Relaxed structures from a DFT study of the reaction SiH2* → SiH* + H* (decomposition of an adsorbed fragment; the group's H moves to a surface Ge atom that is two bonds from its site) bridging the two atoms of one dimer (Ge and Ge) on otherwise clean Si(001)-2×1, with its top layer of Ge

They can include metastable forms and reference structures, such as a clean host or a free molecule. Learned potentials proposed many of the starting structures, and made any amorphous part.

A slab (Ge16H36Si97), relaxed in r2SCAN+rVV10 with the first 64 atoms held:
149
Lattice="15.3748 0 0 0 15.3748 0 0 0 25" pbc="T T F"
H 1.922 0.789 6
H 5.766 0.789 6
H 9.609 0.789 6
H 13.453 0.789 6
H 1.922 3.055 6
H 5.766 3.055 6
H 9.609 3.055 6
H 13.453 3.055 6
H 1.922 4.633 6
H 5.766 4.633 6
H 9.609 4.633 6
H 13.453 4.633 6
H 1.922 6.899 6
H 5.766 6.899 6
H 9.609 6.899 6
H 13.453 6.899 6
H 1.922 8.476 6
H 5.766 8.476 6
H 9.609 8.476 6
H 13.453 8.476 6
H 1.922 10.742 6
H 5.766 10.742 6
H 9.609 10.742 6
H 13.453 10.742 6
H 1.922 12.32 6
H 5.766 12.32 6
H 9.609 12.32 6
H 13.453 12.32 6
H 1.922 14.586 6
H 5.766 14.586 6
H 9.609 14.586 6
H 13.453 14.586 6
Si 1.922 1.922 6.968
Si 5.766 1.922 6.968
Si 9.609 1.922 6.968
Si 13.453 1.922 6.968
Si 1.922 5.766 6.968
Si 5.766 5.766 6.968
Si 9.609 5.766 6.968
Si 13.453 5.766 6.968
Si 1.922 9.609 6.968
Si 5.766 9.609 6.968
Si 9.609 9.609 6.968
Si 13.453 9.609 6.968
Si 1.922 13.453 6.968
Si 5.766 13.453 6.968
Si 9.609 13.453 6.968
Si 13.453 13.453 6.968
Si 0 1.922 8.327
Si 3.844 1.922 8.327
Si 7.687 1.922 8.327
Si 11.531 1.922 8.327
Si 0 5.766 8.327
Si 3.844 5.766 8.327
Si 7.687 5.766 8.327
Si 11.531 5.766 8.327
Si 0 9.609 8.327
Si 3.844 9.609 8.327
Si 7.687 9.609 8.327
Si 11.531 9.609 8.327
Si 0 13.453 8.327
Si 3.844 13.453 8.327
Si 7.687 13.453 8.327
Si 11.531 13.453 8.327
Si 3.865 0 9.688
Si 15.33 -0.001 9.682
Si 3.892 3.843 9.684
Si 7.664 3.841 9.673
Si 11.576 3.842 9.678
Si 15.358 3.844 9.687
Si 3.863 7.687 9.69
Si 7.649 7.688 9.69
Si 11.547 7.689 9.685
Si 15.323 7.688 9.688
Si 3.889 11.532 9.682
Si 7.67 11.536 9.675
Si 11.58 11.533 9.682
Si 15.356 11.531 9.687
Si 7.642 15.373 9.687
Si 11.546 15.372 9.681
Si 9.62 3.845 10.941
Si 9.624 11.533 10.95
Si 1.904 -0.001 10.963
Si 9.595 -0.001 10.967
Si 1.943 3.844 10.966
Si 1.9 7.687 10.966
Si 9.599 7.689 10.977
Si 1.942 11.529 10.965
Si 5.75 0.002 11.128
Si 5.787 3.835 11.117
Si 13.467 3.847 11.118
Si 5.755 7.683 11.126
Si 13.426 7.694 11.127
Si 5.788 11.536 11.11
Si 13.47 11.529 11.125
Si 13.433 15.369 11.11
Si 1.925 1.921 12.301
Si 9.576 1.927 12.274
Si 1.922 5.766 12.305
Si 9.608 5.756 12.278
Si 1.918 9.609 12.304
Si 9.636 9.625 12.291
Si 9.614 13.447 12.302
Si 1.924 13.452 12.3
Si 5.783 1.921 12.529
Si 13.468 1.916 12.5
Si 5.771 5.755 12.517
Si 13.447 5.764 12.52
Si 5.756 9.619 12.507
Si 13.431 9.616 12.535
Si 5.77 13.447 12.519
Si 13.455 13.455 12.516
Si 11.446 1.946 13.732
Si 0.078 1.789 13.795
Si 7.793 1.831 13.794
Si 3.777 2.052 13.79
Si 3.774 5.635 13.795
Si 7.799 5.739 13.757
Si 11.416 5.743 13.761
Si 0.069 5.896 13.797
Si 0.064 9.479 13.796
Si 7.773 9.593 13.758
Si 3.768 9.741 13.797
Si 11.416 9.736 13.808
Si 3.772 13.323 13.793
Si 11.465 13.31 13.805
Si 0.077 13.58 13.792
Si 7.768 13.573 13.801
Ge 2.915 0.002 14.601
Ge 0.933 3.844 14.602
Ge 2.915 7.686 14.607
Ge 0.933 11.527 14.604
Ge 10.53 15.322 14.617
Ge 8.692 11.574 14.665
Ge 8.329 3.8 15.03
Ge 11.057 7.72 15.002
Ge 10.816 3.83 15.052
Ge 8.123 7.672 15.079
Ge 8.16 0.012 15.396
Ge 3.315 3.841 15.405
Ge 0.527 7.688 15.41
Ge 3.316 11.533 15.409
Ge 11.079 11.528 15.436
Ge 0.532 15.371 15.407
H 7.79 3.831 16.468
H 11.415 3.802 16.465
Si 9.656 7.676 16.854
H 9.639 6.424 17.648
H 9.617 8.893 17.699

A slab (Ge16H34Si97), relaxed in r2SCAN+rVV10 with the first 64 atoms held:
147
Lattice="15.3748 0 0 0 15.3748 0 0 0 25" pbc="T T F"
H 1.922 0.789 6
H 5.766 0.789 6
H 9.609 0.789 6
H 13.453 0.789 6
H 1.922 3.055 6
H 5.766 3.055 6
H 9.609 3.055 6
H 13.453 3.055 6
H 1.922 4.633 6
H 5.766 4.633 6
H 9.609 4.633 6
H 13.453 4.633 6
H 1.922 6.899 6
H 5.766 6.899 6
H 9.609 6.899 6
H 13.453 6.899 6
H 1.922 8.476 6
H 5.766 8.476 6
H 9.609 8.476 6
H 13.453 8.476 6
H 1.922 10.742 6
H 5.766 10.742 6
H 9.609 10.742 6
H 13.453 10.742 6
H 1.922 12.32 6
H 5.766 12.32 6
H 9.609 12.32 6
H 13.453 12.32 6
H 1.922 14.586 6
H 5.766 14.586 6
H 9.609 14.586 6
H 13.453 14.586 6
Si 1.922 1.922 6.968
Si 5.766 1.922 6.968
Si 9.609 1.922 6.968
Si 13.453 1.922 6.968
Si 1.922 5.766 6.968
Si 5.766 5.766 6.968
Si 9.609 5.766 6.968
Si 13.453 5.766 6.968
Si 1.922 9.609 6.968
Si 5.766 9.609 6.968
Si 9.609 9.609 6.968
Si 13.453 9.609 6.968
Si 1.922 13.453 6.968
Si 5.766 13.453 6.968
Si 9.609 13.453 6.968
Si 13.453 13.453 6.968
Si 0 1.922 8.327
Si 3.844 1.922 8.327
Si 7.687 1.922 8.327
Si 11.531 1.922 8.327
Si 0 5.766 8.327
Si 3.844 5.766 8.327
Si 7.687 5.766 8.327
Si 11.531 5.766 8.327
Si 0 9.609 8.327
Si 3.844 9.609 8.327
Si 7.687 9.609 8.327
Si 11.531 9.609 8.327
Si 0 13.453 8.327
Si 3.844 13.453 8.327
Si 7.687 13.453 8.327
Si 11.531 13.453 8.327
Si 3.862 0 9.686
Si 7.641 0 9.686
Si 15.328 0 9.682
Si 3.892 3.842 9.682
Si 7.67 3.843 9.681
Si 11.574 3.843 9.683
Si 15.361 3.843 9.683
Si 3.861 7.687 9.684
Si 7.651 7.687 9.69
Si 11.546 7.688 9.684
Si 15.326 7.689 9.684
Si 3.887 11.534 9.679
Si 7.674 11.531 9.682
Si 11.574 11.529 9.689
Si 15.359 11.533 9.682
Si 11.544 15.373 9.682
Si 1.901 0 10.963
Si 1.944 3.844 10.964
Si 9.624 3.837 10.964
Si 1.901 7.688 10.963
Si 9.6 7.682 10.983
Si 1.941 11.533 10.962
Si 9.623 11.52 10.976
Si 9.592 15.37 10.968
Si 5.745 0.002 11.124
Si 5.785 3.834 11.115
Si 13.472 3.845 11.112
Si 5.75 7.687 11.116
Si 13.431 7.699 11.118
Si 5.782 11.543 11.105
Si 13.476 11.538 11.116
Si 13.432 15.372 11.111
Si 1.923 1.922 12.3
Si 9.571 1.918 12.294
Si 1.923 5.766 12.299
Si 9.606 5.754 12.303
Si 1.918 9.611 12.298
Si 9.637 9.594 12.327
Si 9.609 13.446 12.307
Si 1.922 13.454 12.3
Si 5.777 1.918 12.526
Si 13.468 1.92 12.501
Si 5.757 5.761 12.504
Si 13.465 5.767 12.501
Si 5.741 9.623 12.49
Si 13.448 9.626 12.515
Si 5.767 13.452 12.517
Si 13.453 13.459 12.514
Si 11.457 1.964 13.75
Si 0.077 1.791 13.794
Si 7.777 1.822 13.798
Si 3.774 2.052 13.79
Si 3.77 5.636 13.792
Si 7.764 5.745 13.757
Si 11.46 5.759 13.758
Si 0.074 5.898 13.79
Si 0.07 9.484 13.787
Si 7.734 9.596 13.76
Si 3.764 9.745 13.792
Si 11.462 9.742 13.805
Si 3.77 13.326 13.792
Si 11.461 13.322 13.798
Si 0.073 13.584 13.792
Si 7.76 13.586 13.803
Ge 2.911 0.003 14.602
Ge 0.933 3.846 14.601
Ge 2.91 7.689 14.599
Ge 0.934 11.533 14.602
Ge 8.679 11.579 14.646
Ge 10.541 15.339 14.618
Ge 8.289 3.802 15.019
Ge 10.796 3.858 15.045
Ge 11.01 7.726 14.981
Ge 8.256 7.671 15.051
Ge 0.528 -0.001 15.408
Ge 8.165 0.013 15.405
Ge 3.316 3.843 15.404
Ge 0.524 7.693 15.403
Ge 3.316 11.536 15.408
Ge 11.059 11.536 15.423
H 7.763 3.837 16.46
Si 9.673 7.699 16.955
H 9.633 9.213 17.075
